Relaxed structures from a DFT study of these cases:
- N in place of one Al atom in the top plane of the Al-terminated RuAl(100) surface
- N in place of one Al atom 2.8 Å below the Al-terminated RuAl(100) surface
- N in place of one Al atom 5.8 Å below the Al-terminated RuAl(100) surface

They can include metastable forms, forms that only their symmetry keeps from distorting, and reference structures, such as a clean host or a free molecule. Many lattices were held, and may come from another functional. Learned potentials proposed many of the starting structures, and made any amorphous part.

A slab (39 Al, 1 N and 32 Ru atoms), relaxed in rev-vdW-DF2 with the first 24 atoms held:
72
Lattice="8.4615 0 0 0 8.4615 0 0 0 25.5" pbc="T T F"
Al 0 0 5.5
Al 4.231 0 5.5
Al 2.115 2.115 5.5
Al 6.346 2.115 5.5
Al 0 4.231 5.5
Al 4.231 4.231 5.5
Al 2.115 6.346 5.5
Al 6.346 6.346 5.5
Ru 2.115 0 6.996
Ru 6.346 0 6.996
Ru 0 2.115 6.996
Ru 4.231 2.115 6.996
Ru 2.115 4.231 6.996
Ru 6.346 4.231 6.996
Ru 0 6.346 6.996
Ru 4.231 6.346 6.996
Al 0 0 8.492
Al 4.231 0 8.492
Al 2.115 2.115 8.492
Al 6.346 2.115 8.492
Al 0 4.231 8.492
Al 4.231 4.231 8.492
Al 2.115 6.346 8.492
Al 6.346 6.346 8.492
Ru 2.115 0 9.989
Ru 6.346 0 9.989
Ru 0 2.118 9.984
Ru 4.231 2.116 9.989
Ru 2.113 4.231 9.984
Ru 6.348 4.231 9.984
Ru 0 6.344 9.984
Ru 4.231 6.346 9.989
Al 0 0.001 11.462
Al 4.231 0.001 11.467
Al 2.115 2.116 11.474
Al 6.346 2.116 11.474
Al 0 4.231 11.474
Al 4.231 4.231 11.462
Al 2.115 6.346 11.474
Al 6.346 6.346 11.474
Ru 2.087 0.001 12.975
Ru 6.373 0.001 12.976
Ru 0 2.113 12.968
Ru 4.23 2.144 12.976
Ru 2.119 4.232 12.968
Ru 6.343 4.232 12.968
Ru 4.23 6.32 12.975
Ru 0 6.351 12.969
Al 4.231 0.001 14.242
Al 2.104 2.127 14.447
Al 6.357 2.127 14.447
Al 2.105 6.337 14.447
Al 6.356 6.336 14.447
Al 0 0.001 14.474
Al 0 4.232 14.45
Al 4.231 4.232 14.473
Ru 0 2.087 16.012
Ru 2.145 4.232 16.012
Ru 6.316 4.232 16.012
Ru 0 6.378 16.012
Ru 2.203 0.001 16.076
Ru 6.259 0.002 16.076
Ru 4.231 2.029 16.075
Ru 4.231 6.435 16.076
N 4.231 0.001 16.225
Al 0 0.002 17.312
Al 2.08 2.152 17.339
Al 6.381 2.152 17.339
Al 0 4.232 17.253
Al 4.23 4.232 17.312
Al 2.08 6.313 17.339
Al 6.381 6.313 17.339

A slab (39 Al, 1 N and 32 Ru atoms), relaxed in rev-vdW-DF2 with the first 24 atoms held:
72
Lattice="8.4615 0 0 0 8.4615 0 0 0 25.5" pbc="T T F"
Al 0 0 5.5
Al 4.231 0 5.5
Al 2.115 2.115 5.5
Al 6.346 2.115 5.5
Al 0 4.231 5.5
Al 4.231 4.231 5.5
Al 2.115 6.346 5.5
Al 6.346 6.346 5.5
Ru 2.115 0 6.996
Ru 6.346 0 6.996
Ru 0 2.115 6.996
Ru 4.231 2.115 6.996
Ru 2.115 4.231 6.996
Ru 6.346 4.231 6.996
Ru 0 6.346 6.996
Ru 4.231 6.346 6.996
Al 0 0 8.492
Al 4.231 0 8.492
Al 2.115 2.115 8.492
Al 6.346 2.115 8.492
Al 0 4.231 8.492
Al 4.231 4.231 8.492
Al 2.115 6.346 8.492
Al 6.346 6.346 8.492
Ru 2.082 0 9.991
Ru 6.38 0 9.991
Ru 0 2.119 9.998
Ru 4.231 2.149 9.991
Ru 2.112 4.231 9.998
Ru 6.35 4.231 9.998
Ru 0 6.343 9.998
Ru 4.231 6.312 9.991
Al 4.231 0 11.214
Al 0 0 11.507
Al 2.104 2.127 11.493
Al 6.358 2.127 11.493
Al 0 4.231 11.522
Al 4.231 4.231 11.507
Al 2.104 6.334 11.493
Al 6.359 6.334 11.493
Ru 2.218 0 13.044
Ru 6.245 0 13.044
Ru 4.231 2.014 13.044
Ru 0.001 2.078 12.999
Ru 2.153 4.23 12.999
Ru 6.31 4.231 12.999
Ru 0.001 6.383 12.999
Ru 4.231 6.447 13.044
N 4.231 0 13.191
Al 0.001 0 14.488
Al 2.1 2.132 14.505
Al 6.364 2.132 14.505
Al 0.001 4.231 14.466
Al 4.232 4.23 14.488
Al 2.1 6.329 14.505
Al 6.363 6.329 14.505
Ru 2.081 0 16.032
Ru 6.383 0 16.032
Ru 0.001 2.126 16.045
Ru 4.232 2.151 16.032
Ru 2.105 4.23 16.045
Ru 6.358 4.23 16.045
Ru 0.001 6.334 16.045
Ru 4.232 6.31 16.032
Al 4.232 8.461 17.149
Al 0.001 0 17.304
Al 2.127 2.104 17.303
Al 6.337 2.104 17.302
Al 0.001 4.231 17.319
Al 4.231 4.23 17.304
Al 2.127 6.356 17.302
Al 6.337 6.357 17.302

A slab (39 Al, 1 N and 32 Ru atoms), relaxed in rev-vdW-DF2 with the first 24 atoms held:
72
Lattice="8.4615 0 0 0 8.4615 0 0 0 25.5" pbc="T T F"
Al 0 0 5.5
Al 4.231 0 5.5
Al 2.115 2.115 5.5
Al 6.346 2.115 5.5
Al 0 4.231 5.5
Al 4.231 4.231 5.5
Al 2.115 6.346 5.5
Al 6.346 6.346 5.5
Ru 2.115 0 6.996
Ru 6.346 0 6.996
Ru 0 2.115 6.996
Ru 4.231 2.115 6.996
Ru 2.115 4.231 6.996
Ru 6.346 4.231 6.996
Ru 0 6.346 6.996
Ru 4.231 6.346 6.996
Al 0 0 8.492
Al 4.231 0 8.492
Al 2.115 2.115 8.492
Al 6.346 2.115 8.492
Al 0 4.231 8.492
Al 4.231 4.231 8.492
Al 2.115 6.346 8.492
Al 6.346 6.346 8.492
Ru 4.249 2.104 9.953
Ru 2.104 4.249 9.953
Ru 6.371 4.211 9.971
Ru 4.212 6.371 9.971
Ru 8.457 6.361 10.009
Ru 6.361 8.457 10.01
Ru 2.032 0.019 10.057
Ru 0.019 2.032 10.057
N 0.933 0.933 11.477
Al 6.31 2.123 11.472
Al 2.331 2.331 11.475
Al 8.46 4.243 11.472
Al 4.267 4.267 11.472
Al 2.123 6.31 11.472
Al 6.334 6.334 11.47
Al 4.243 8.46 11.472
Ru 2.031 0.022 12.893
Ru 0.022 2.032 12.893
Ru 8.455 6.36 12.926
Ru 6.36 8.455 12.926
Ru 4.255 2.109 12.996
Ru 6.371 4.209 12.98
Ru 2.109 4.255 12.997
Ru 4.209 6.371 12.979
Al 2.133 2.133 14.449
Al 6.355 2.1 14.45
Al 4.247 4.247 14.446
Al 8.458 4.258 14.436
Al 6.343 6.343 14.441
Al 2.1 6.355 14.45
Al 4.258 8.458 14.437
Al 8.426 8.426 14.454
Ru 2.115 0.007 15.944
Ru 0.007 2.116 15.944
Ru 4.236 2.118 16.004
Ru 2.118 4.236 16.005
Ru 6.352 4.231 16.017
Ru 8.46 6.348 16.02
Ru 4.231 6.352 16.017
Ru 6.347 8.46 16.02
Al 0.012 0.013 17.246
Al 2.113 2.113 17.239
Al 4.216 0.008 17.252
Al 6.364 2.115 17.254
Al 0.007 4.216 17.252
Al 4.233 4.233 17.262
Al 6.345 6.345 17.272
Al 2.115 6.364 17.253

A slab (39 Al, 1 N and 32 Ru atoms), relaxed in rev-vdW-DF2 with the first 24 atoms held:
72
Lattice="8.4615 0 0 0 8.4615 0 0 0 25.5" pbc="T T F"
Al 0 0 5.5
Al 4.231 0 5.5
Al 2.115 2.115 5.5
Al 6.346 2.115 5.5
Al 0 4.231 5.5
Al 4.231 4.231 5.5
Al 2.115 6.346 5.5
Al 6.346 6.346 5.5
Ru 2.115 0 6.996
Ru 6.346 0 6.996
Ru 0 2.115 6.996
Ru 4.231 2.115 6.996
Ru 2.115 4.231 6.996
Ru 6.346 4.231 6.996
Ru 0 6.346 6.996
Ru 4.231 6.346 6.996
Al 0 0 8.492
Al 4.231 0 8.492
Al 2.115 2.115 8.492
Al 6.346 2.115 8.492
Al 0 4.231 8.492
Al 4.231 4.231 8.492
Al 2.115 6.346 8.492
Al 6.346 6.346 8.492
Ru 2.097 0 9.997
Ru 6.364 0 9.998
Ru 0 2.097 9.998
Ru 4.231 2.116 9.976
Ru 2.117 4.231 9.976
Ru 6.345 4.231 9.976
Ru 4.231 6.345 9.976
Ru 0 6.364 9.998
Al 4.231 0 11.45
Al 2.144 2.143 11.457
Al 6.319 2.143 11.457
Al 0 4.231 11.45
Al 4.231 4.231 11.498
Al 2.143 6.319 11.457
Al 6.319 6.319 11.457
N 0.001 0 12.76
Ru 2.018 0 12.91
Ru 6.446 0 12.91
Ru 0.001 2.018 12.911
Ru 0.001 6.444 12.911
Ru 4.232 2.07 12.98
Ru 2.071 4.231 12.98
Ru 6.392 4.231 12.981
Ru 4.232 6.392 12.98
Al 4.232 4.231 14.441
Al 4.232 0 14.467
Al 2.124 2.123 14.468
Al 6.341 2.123 14.467
Al 0.002 4.231 14.467
Al 2.124 6.339 14.468
Al 6.341 6.339 14.467
Al 0.002 0 14.726
Ru 6.342 0 16.049
Ru 4.233 2.109 16.027
Ru 2.11 4.231 16.027
Ru 6.355 4.231 16.027
Ru 4.233 6.353 16.027
Ru 2.123 0 16.05
Ru 0.002 2.121 16.05
Ru 0.002 6.341 16.051
Al 4.233 0 17.308
Al 2.125 2.123 17.297
Al 6.341 2.123 17.297
Al 0.002 4.231 17.308
Al 4.233 4.231 17.271
Al 2.125 6.339 17.298
Al 6.341 6.339 17.297
Al 0.001 0.001 17.371
